Relaxed structures from a DFT study of CH3C adsorbed on Si-terminated PtSi(011) (axes b < a < c)

They can include metastable forms and reference structures, such as a clean host or a free molecule. Learned potentials proposed many of the starting structures, and made any amorphous part.

A slab (C2H3Pt48Si48), relaxed in rev-vdW-DF2 with the first 48 atoms held:
101
Lattice="13.2958 0 0 -5.9615 11.8844 0 0 0 25" pbc="T T F"
Si 6.135 1.099 6
Si 12.101 1.52 6
Si 1.321 4.07 6
Si 7.286 4.491 6
Si -3.494 7.041 6
Si 2.472 7.462 6
Si 4.988 10.012 6
Si -2.342 10.433 6
Pt 3.877 0.831 6.859
Pt 8.06 2.352 6.859
Pt -0.938 3.802 6.859
Pt 3.245 5.323 6.859
Pt 7.544 6.773 6.859
Pt -1.569 8.294 6.859
Pt 2.729 9.744 6.859
Pt 6.912 11.265 6.859
Pt 10.164 0.376 7.21
Pt 1.167 1.826 7.21
Pt 5.35 3.347 7.21
Pt 9.648 4.797 7.21
Pt 0.535 6.318 7.21
Pt 4.834 7.768 7.21
Pt -4.279 9.289 7.21
Pt 0.019 10.739 7.21
Si 7.906 0.108 8.069
Si 10.422 2.658 8.069
Si 3.091 3.079 8.069
Si 5.607 5.629 8.069
Si -1.723 6.051 8.069
Si 0.793 8.601 8.069
Si 6.758 9.022 8.069
Si -4.021 11.572 8.069
Si 4.608 0.151 9.099
Si 7.124 2.701 9.099
Si -0.206 3.122 9.099
Si 2.31 5.672 9.099
Si 8.275 6.093 9.099
Si -2.505 8.643 9.099
Si 3.461 9.065 9.099
Si 5.977 11.615 9.099
Pt 0.567 0.984 9.958
Pt 4.866 2.433 9.958
Pt 9.049 3.955 9.958
Pt 0.051 5.405 9.958
Pt 4.234 6.926 9.958
Pt 8.533 8.376 9.958
Pt -0.58 9.897 9.958
Pt 3.719 11.347 9.958
Pt 6.979 0.512 10.234
Pt 11.158 1.97 10.235
Pt 1.522 7.894 10.242
Pt 2.14 3.45 10.269
Pt 6.361 4.938 10.27
Pt -2.682 6.409 10.26
Pt 5.803 9.389 10.261
Pt -3.282 10.868 10.261
Si 1.803 10.189 11.042
Si 2.835 1.303 11.108
Si -1.967 4.261 11.118
Si 4.134 4.611 11.13
Si 6.519 7.244 11.12
Si 7.784 10.544 11.119
Si 8.961 1.615 11.211
Si -0.713 7.573 11.155
Si 5.515 1.66 12.248
Si -0.391 1.232 12.283
Si 8.05 4.104 12.324
Si 0.734 4.642 12.29
Si 3.235 7.161 12.282
Si 9.211 7.551 12.307
Si -1.733 10.084 12.252
Si 4.356 10.606 12.404
Pt 0.264 11.27 12.673
Pt 10.645 1.014 12.999
Pt 10.02 5.357 13.048
Pt 5.234 8.359 13.023
Pt 1.544 2.451 13.068
Pt 5.738 3.91 13.066
Pt 0.887 6.949 13.051
Pt -3.962 9.859 13.085
Pt 3.525 0.424 13.181
Pt -1.187 3.442 13.212
Pt 3.033 4.879 13.212
Pt 7.251 6.322 13.187
Pt 2.474 9.339 13.153
Pt 6.696 10.806 13.204
Pt -1.791 7.86 13.312
Pt 7.887 1.789 13.351
Si 9.835 3.051 14.126
Si 4.972 6.11 14.144
Si 0.209 9.199 14.085
Si 1.267 0.18 14.181
Si 3.821 2.699 14.164
Si -0.975 5.697 14.17
Si 7.45 8.621 14.183
Si 1.761 11.449 14.495
C 1.28 9.927 15.432
H 1.621 8.274 16.782
C 1.677 9.373 16.762
H 2.701 9.667 17.039
H 1.002 9.755 17.547

A slab (C2H3Pt48Si48), relaxed in rev-vdW-DF2 with the first 48 atoms held:
101
Lattice="13.2958 0 0 -5.9615 11.8844 0 0 0 25" pbc="T T F"
Si 6.135 1.099 6
Si 12.101 1.52 6
Si 1.321 4.07 6
Si 7.286 4.491 6
Si -3.494 7.041 6
Si 2.472 7.462 6
Si 4.988 10.012 6
Si -2.342 10.433 6
Pt 3.877 0.831 6.859
Pt 8.06 2.352 6.859
Pt -0.938 3.802 6.859
Pt 3.245 5.323 6.859
Pt 7.544 6.773 6.859
Pt -1.569 8.294 6.859
Pt 2.729 9.744 6.859
Pt 6.912 11.265 6.859
Pt 10.164 0.376 7.21
Pt 1.167 1.826 7.21
Pt 5.35 3.347 7.21
Pt 9.648 4.797 7.21
Pt 0.535 6.318 7.21
Pt 4.834 7.768 7.21
Pt -4.279 9.289 7.21
Pt 0.019 10.739 7.21
Si 7.906 0.108 8.069
Si 10.422 2.658 8.069
Si 3.091 3.079 8.069
Si 5.607 5.629 8.069
Si -1.723 6.051 8.069
Si 0.793 8.601 8.069
Si 6.758 9.022 8.069
Si -4.021 11.572 8.069
Si 4.608 0.151 9.099
Si 7.124 2.701 9.099
Si -0.206 3.122 9.099
Si 2.31 5.672 9.099
Si 8.275 6.093 9.099
Si -2.505 8.643 9.099
Si 3.461 9.065 9.099
Si 5.977 11.615 9.099
Pt 0.567 0.984 9.958
Pt 4.866 2.433 9.958
Pt 9.049 3.955 9.958
Pt 0.051 5.405 9.958
Pt 4.234 6.926 9.958
Pt 8.533 8.376 9.958
Pt -0.58 9.897 9.958
Pt 3.719 11.347 9.958
Pt 6.966 0.457 10.23
Pt 11.174 1.972 10.266
Pt 2.129 3.43 10.258
Pt 6.371 4.944 10.267
Pt -2.676 6.408 10.267
Pt 1.549 7.915 10.268
Pt 5.804 9.383 10.267
Pt -3.268 10.884 10.254
Si 2.841 1.292 11.115
Si 8.934 1.64 11.115
Si -1.969 4.264 11.14
Si 4.141 4.604 11.086
Si 6.511 7.246 11.134
Si -0.722 7.649 11.103
Si 7.786 10.568 11.113
Si 1.668 10.207 11.199
Si 0.754 4.535 12.243
Si -0.461 1.239 12.297
Si 5.517 1.701 12.281
Si 8.076 4.225 12.285
Si 3.295 7.179 12.259
Si 9.177 7.591 12.266
Si 4.306 10.534 12.34
Si -1.551 10.157 12.381
Pt 1.023 6.825 12.838
Pt 10.518 0.989 13.044
Pt -3.94 9.925 13.006
Pt 0.37 11.469 12.967
Pt 1.528 2.401 13.062
Pt 5.769 3.961 13.073
Pt 10.03 5.4 13.09
Pt 5.205 8.383 13.062
Pt 3.552 0.45 13.207
Pt 7.863 1.97 13.212
Pt 3.087 4.81 13.16
Pt 7.261 6.388 13.218
Pt -1.839 7.898 13.175
Pt 6.647 10.829 13.187
Pt -1.21 3.457 13.273
Pt 2.306 9.357 13.329
Si -0.993 5.818 14.122
Si 7.494 8.69 14.146
Si 2.556 11.649 14.106
Si 1.269 0.157 14.174
Si 3.846 2.703 14.184
Si 9.792 3.161 14.172
Si 4.965 6.115 14.161
Si 0.203 8.387 14.515
C 0.361 6.605 15.133
H 1.532 4.946 15.898
C 1.29 5.995 16.132
H 2.236 6.557 16.207
H 0.811 6.008 17.127

A slab (C2H3Pt48Si48), relaxed in rev-vdW-DF2 with the first 48 atoms held:
101
Lattice="13.2958 0 0 -5.9615 11.8844 0 0 0 25" pbc="T T F"
Si 6.135 1.099 6
Si 12.101 1.52 6
Si 1.321 4.07 6
Si 7.286 4.491 6
Si -3.494 7.041 6
Si 2.472 7.462 6
Si 4.988 10.012 6
Si -2.342 10.433 6
Pt 3.877 0.831 6.859
Pt 8.06 2.352 6.859
Pt -0.938 3.802 6.859
Pt 3.245 5.323 6.859
Pt 7.544 6.773 6.859
Pt -1.569 8.294 6.859
Pt 2.729 9.744 6.859
Pt 6.912 11.265 6.859
Pt 10.164 0.376 7.21
Pt 1.167 1.826 7.21
Pt 5.35 3.347 7.21
Pt 9.648 4.797 7.21
Pt 0.535 6.318 7.21
Pt 4.834 7.768 7.21
Pt -4.279 9.289 7.21
Pt 0.019 10.739 7.21
Si 7.906 0.108 8.069
Si 10.422 2.658 8.069
Si 3.091 3.079 8.069
Si 5.607 5.629 8.069
Si -1.723 6.051 8.069
Si 0.793 8.601 8.069
Si 6.758 9.022 8.069
Si -4.021 11.572 8.069
Si 4.608 0.151 9.099
Si 7.124 2.701 9.099
Si -0.206 3.122 9.099
Si 2.31 5.672 9.099
Si 8.275 6.093 9.099
Si -2.505 8.643 9.099
Si 3.461 9.065 9.099
Si 5.977 11.615 9.099
Pt 0.567 0.984 9.958
Pt 4.866 2.433 9.958
Pt 9.049 3.955 9.958
Pt 0.051 5.405 9.958
Pt 4.234 6.926 9.958
Pt 8.533 8.376 9.958
Pt -0.58 9.897 9.958
Pt 3.719 11.347 9.958
Pt 2.135 3.482 10.221
Pt 6.963 0.47 10.259
Pt 11.17 1.959 10.26
Pt 6.356 4.925 10.294
Pt -2.678 6.419 10.265
Pt 1.547 7.905 10.269
Pt 5.807 9.386 10.267
Pt -3.292 10.881 10.266
Si 2.88 1.312 11.036
Si 8.939 1.64 11.129
Si -1.991 4.272 11.104
Si 4.137 4.601 11.149
Si 6.508 7.24 11.132
Si -0.681 7.57 11.126
Si 1.722 10.203 11.111
Si 7.775 10.553 11.194
Si -1.56 10.051 12.246
Si -0.493 1.214 12.294
Si 5.53 1.605 12.287
Si 7.966 4.183 12.314
Si 0.68 4.66 12.261
Si 3.254 7.153 12.287
Si 9.17 7.585 12.298
Si 4.448 10.56 12.314
Pt 1.486 2.454 12.808
Pt 3.639 0.285 13.03
Pt 9.972 5.396 13.03
Pt 0.448 11.284 13.003
Pt 10.51 0.985 13.07
Pt 0.924 6.917 13.066
Pt 5.224 8.377 13.068
Pt -3.951 9.86 13.094
Pt 7.818 1.894 13.212
Pt -1.287 3.418 13.181
Pt 5.642 3.833 13.216
Pt 3.032 4.887 13.229
Pt 7.195 6.335 13.224
Pt -1.801 7.816 13.206
Pt 2.473 9.32 13.192
Pt 6.727 10.894 13.341
Si 7.477 8.653 14.148
Si 0.165 9.066 14.143
Si 1.539 0.428 14.23
Si 3.512 2.584 14.153
Si 9.739 3.159 14.168
Si -1.023 5.676 14.168
Si 4.938 6.108 14.195
Si 2.666 11.612 14.167
C 3.057 1.072 15.203
H 4.847 0.61 16.323
C 3.753 0.496 16.397
H -2.427 11.307 16.517
H 3.429 1.013 17.316

A slab (C2H3Pt48Si48), relaxed in rev-vdW-DF2 with the first 48 atoms held:
101
Lattice="13.2958 0 0 -5.9615 11.8844 0 0 0 25" pbc="T T F"
Si 6.135 1.099 6
Si 12.101 1.52 6
Si 1.321 4.07 6
Si 7.286 4.491 6
Si -3.494 7.041 6
Si 2.472 7.462 6
Si 4.988 10.012 6
Si -2.342 10.433 6
Pt 3.877 0.831 6.859
Pt 8.06 2.352 6.859
Pt -0.938 3.802 6.859
Pt 3.245 5.323 6.859
Pt 7.544 6.773 6.859
Pt -1.569 8.294 6.859
Pt 2.729 9.744 6.859
Pt 6.912 11.265 6.859
Pt 10.164 0.376 7.21
Pt 1.167 1.826 7.21
Pt 5.35 3.347 7.21
Pt 9.648 4.797 7.21
Pt 0.535 6.318 7.21
Pt 4.834 7.768 7.21
Pt -4.279 9.289 7.21
Pt 0.019 10.739 7.21
Si 7.906 0.108 8.069
Si 10.422 2.658 8.069
Si 3.091 3.079 8.069
Si 5.607 5.629 8.069
Si -1.723 6.051 8.069
Si 0.793 8.601 8.069
Si 6.758 9.022 8.069
Si -4.021 11.572 8.069
Si 4.608 0.151 9.099
Si 7.124 2.701 9.099
Si -0.206 3.122 9.099
Si 2.31 5.672 9.099
Si 8.275 6.093 9.099
Si -2.505 8.643 9.099
Si 3.461 9.065 9.099
Si 5.977 11.615 9.099
Pt 0.567 0.984 9.958
Pt 4.866 2.433 9.958
Pt 9.049 3.955 9.958
Pt 0.051 5.405 9.958
Pt 4.234 6.926 9.958
Pt 8.533 8.376 9.958
Pt -0.58 9.897 9.958
Pt 3.719 11.347 9.958
Pt 6.947 0.462 10.276
Pt 11.155 1.967 10.294
Pt 2.137 3.446 10.267
Pt 6.364 4.934 10.275
Pt -2.675 6.411 10.263
Pt 1.545 7.916 10.252
Pt 5.809 9.377 10.252
Pt -3.259 10.882 10.261
Si 2.833 1.301 11.118
Si -1.971 4.272 11.126
Si 4.13 4.611 11.12
Si 6.525 7.237 11.117
Si -0.689 7.587 11.122
Si 1.731 10.208 11.135
Si 7.806 10.549 11.109
Si 8.918 1.654 11.181
Si 5.511 1.664 12.236
Si 4.419 10.536 12.245
Si -0.442 1.216 12.291
Si 8.052 4.179 12.283
Si 0.719 4.618 12.286
Si 3.249 7.168 12.283
Si 9.221 7.583 12.296
Si -1.571 10.147 12.301
Pt 1.537 2.431 13.043
Pt 0.927 6.928 13.013
Pt 5.244 8.351 13.031
Pt -3.892 9.892 13.039
Pt 10.525 0.936 13.109
Pt 5.713 3.944 13.06
Pt 10.038 5.397 13.054
Pt 0.385 11.388 13.069
Pt 3.571 0.442 13.199
Pt -1.222 3.392 13.202
Pt 3.021 4.877 13.196
Pt 7.264 6.355 13.191
Pt -1.771 7.854 13.216
Pt 2.464 9.351 13.237
Pt 6.714 10.795 13.19
Pt 7.824 1.96 13.308
Si 9.796 3.136 14.123
Si 4.973 6.117 14.146
Si 0.189 9.095 14.142
Si 1.294 0.168 14.159
Si 3.802 2.726 14.16
Si -0.981 5.704 14.181
Si 7.511 8.646 14.178
Si 2.925 11.475 14.37
C 7.324 0.477 14.761
H 5.635 1.289 15.833
C 6.567 0.728 16.017
H 0.335 11.661 16.511
H 7.181 1.313 16.724

A slab (C2H3Pt48Si48), relaxed in rev-vdW-DF2 with the first 48 atoms held:
101
Lattice="13.2958 0 0 -5.9615 11.8844 0 0 0 25" pbc="T T F"
Si 6.135 1.099 6
Si 12.101 1.52 6
Si 1.321 4.07 6
Si 7.286 4.491 6
Si -3.494 7.041 6
Si 2.472 7.462 6
Si 4.988 10.012 6
Si -2.342 10.433 6
Pt 3.877 0.831 6.859
Pt 8.06 2.352 6.859
Pt -0.938 3.802 6.859
Pt 3.245 5.323 6.859
Pt 7.544 6.773 6.859
Pt -1.569 8.294 6.859
Pt 2.729 9.744 6.859
Pt 6.912 11.265 6.859
Pt 10.164 0.376 7.21
Pt 1.167 1.826 7.21
Pt 5.35 3.347 7.21
Pt 9.648 4.797 7.21
Pt 0.535 6.318 7.21
Pt 4.834 7.768 7.21
Pt -4.279 9.289 7.21
Pt 0.019 10.739 7.21
Si 7.906 0.108 8.069
Si 10.422 2.658 8.069
Si 3.091 3.079 8.069
Si 5.607 5.629 8.069
Si -1.723 6.051 8.069
Si 0.793 8.601 8.069
Si 6.758 9.022 8.069
Si -4.021 11.572 8.069
Si 4.608 0.151 9.099
Si 7.124 2.701 9.099
Si -0.206 3.122 9.099
Si 2.31 5.672 9.099
Si 8.275 6.093 9.099
Si -2.505 8.643 9.099
Si 3.461 9.065 9.099
Si 5.977 11.615 9.099
Pt 0.567 0.984 9.958
Pt 4.866 2.433 9.958
Pt 9.049 3.955 9.958
Pt 0.051 5.405 9.958
Pt 4.234 6.926 9.958
Pt 8.533 8.376 9.958
Pt -0.58 9.897 9.958
Pt 3.719 11.347 9.958
Pt 6.341 4.946 10.23
Pt 6.954 0.473 10.254
Pt 11.167 1.955 10.258
Pt 2.139 3.448 10.267
Pt -2.679 6.425 10.267
Pt 1.544 7.909 10.267
Pt 5.807 9.386 10.266
Pt -3.275 10.88 10.268
Si 2.919 1.299 11.102
Si 8.936 1.633 11.115
Si -1.982 4.28 11.086
Si 6.515 7.236 11.115
Si -0.684 7.582 11.133
Si 1.714 10.212 11.112
Si 7.787 10.551 11.141
Si 4.135 4.583 11.199
Si -0.525 1.222 12.243
Si 8.102 4.208 12.28
Si 0.698 4.679 12.259
Si 3.244 7.087 12.34
Si 9.21 7.628 12.286
Si -1.57 10.121 12.265
Si 4.408 10.543 12.297
Si 5.533 1.683 12.381
Pt 1.401 2.49 12.84
Pt 5.845 3.988 12.967
Pt 5.222 8.359 13.044
Pt 0.436 11.327 13.005
Pt 10.517 0.958 13.063
Pt 10.009 5.447 13.072
Pt 0.919 6.926 13.062
Pt -3.912 9.901 13.09
Pt 3.643 0.41 13.172
Pt 7.864 1.891 13.207
Pt -1.326 3.432 13.161
Pt 7.29 6.427 13.212
Pt -1.787 7.869 13.218
Pt 2.459 9.312 13.186
Pt 3.089 4.772 13.329
Pt 6.725 10.867 13.273
Si 1.406 0.237 14.123
Si 5.026 6.024 14.106
Si 0.167 9.109 14.146
Si 9.745 3.165 14.184
Si -1.002 5.697 14.161
Si 7.49 8.685 14.173
Si 2.666 11.604 14.174
Si 3.169 2.455 14.512
C 1.506 1.801 15.133
H -0.501 2.115 15.897
C 0.547 2.367 16.13
H 0.63 3.465 16.194
H 0.772 1.953 17.128
